Relaxed surfaces of BiRh2Pd2Mg3 (P4/nmm)

Miller indices refer to the conventional cell with roughly a = 4.4 Å, c = 14.1 Å. A slab's termination, or an adsorbate's site, needn't be the most stable one. Unless it was free, the lattice is the bulk crystal's, which may come from another functional.

A (001) slab with H added as an adsorbate (Bi4HMg12Pd8Rh8), relaxed in r2SCAN with the first 22 atoms held:
33
Lattice="4.2542 4.2542 0 -4.2542 4.2542 0 0 0 27.8278" pbc="T T F"
Bi 0 2.127 5.981
Bi 0 6.381 5.981
Rh 0 0 7.603
Rh -2.127 2.127 7.603
Rh 2.127 2.127 7.603
Rh 0 4.254 7.603
Mg -2.127 4.254 9.168
Mg 2.127 4.254 9.168
Mg 0 2.127 9.285
Mg 0 6.381 9.285
Pd 0 0 10.965
Pd -2.127 2.127 10.965
Pd 2.127 2.127 10.965
Pd 0 4.254 10.965
Mg 0 2.127 12.675
Mg -2.127 4.254 12.653
Mg 2.127 4.254 12.653
Mg 0 6.381 12.675
Pd 0 0 14.363
Pd -2.127 2.127 14.363
Pd 2.127 2.127 14.363
Pd 0 4.254 14.363
Mg -0.009 2.136 16.093
Mg 2.133 4.248 16.062
Mg -2.133 4.26 16.061
Mg -0.001 6.382 16.185
Rh -2.118 2.129 17.742
Rh -0.002 4.245 17.742
Rh -0.004 0.034 17.803
Rh 2.094 2.131 17.803
H 0.383 1.744 18.07
Bi -2.084 4.211 19.405
Bi 2.093 4.288 19.4

A (001) slab with H added as an adsorbate (Bi4HMg12Pd8Rh8), relaxed in r2SCAN with the first 22 atoms held:
33
Lattice="4.2542 4.2542 0 -4.2542 4.2542 0 0 0 27.8278" pbc="T T F"
Bi 0 2.127 5.981
Bi 0 6.381 5.981
Rh 0 0 7.603
Rh -2.127 2.127 7.603
Rh 2.127 2.127 7.603
Rh 0 4.254 7.603
Mg -2.127 4.254 9.168
Mg 2.127 4.254 9.168
Mg 0 2.127 9.285
Mg 0 6.381 9.285
Pd 0 0 10.965
Pd -2.127 2.127 10.965
Pd 2.127 2.127 10.965
Pd 0 4.254 10.965
Mg 0 2.127 12.675
Mg -2.127 4.254 12.653
Mg 2.127 4.254 12.653
Mg 0 6.381 12.675
Pd 0 0 14.363
Pd -2.127 2.127 14.363
Pd 2.127 2.127 14.363
Pd 0 4.254 14.363
Mg -0.006 2.127 16.052
Mg 2.13 4.248 16.072
Mg -2.124 4.261 16.072
Mg 0.003 6.381 16.234
Rh 0.001 0.084 17.789
Rh -2.094 2.127 17.758
Rh 2.081 2.127 17.819
Rh 0.001 4.17 17.789
H 0.332 2.127 18.046
Bi -2.123 4.218 19.415
Bi 2.132 4.29 19.415

A (001) slab with H added as an adsorbate (Bi4HMg12Pd8Rh8), relaxed in r2SCAN with the first 22 atoms held:
33
Lattice="4.2542 4.2542 0 -4.2542 4.2542 0 0 0 27.8278" pbc="T T F"
Bi 0 2.127 5.981
Bi 0 6.381 5.981
Rh 0 0 7.603
Rh -2.127 2.127 7.603
Rh 2.127 2.127 7.603
Rh 0 4.254 7.603
Mg -2.127 4.254 9.168
Mg 2.127 4.254 9.168
Mg 0 2.127 9.285
Mg 0 6.381 9.285
Pd 0 0 10.965
Pd -2.127 2.127 10.965
Pd 2.127 2.127 10.965
Pd 0 4.254 10.965
Mg 0 2.127 12.675
Mg -2.127 4.254 12.653
Mg 2.127 4.254 12.653
Mg 0 6.381 12.675
Pd 0 0 14.363
Pd -2.127 2.127 14.363
Pd 2.127 2.127 14.363
Pd 0 4.254 14.363
Mg 0 2.127 16.022
Mg -2.127 4.254 16.074
Mg 2.127 4.254 16.074
Mg 0 6.381 16.269
Rh 0 0.092 17.794
Rh -2.036 2.127 17.794
Rh 2.036 2.127 17.794
Rh 0 4.163 17.794
H 0 2.127 18.032
Bi -2.127 4.254 19.419
Bi 2.127 4.254 19.419
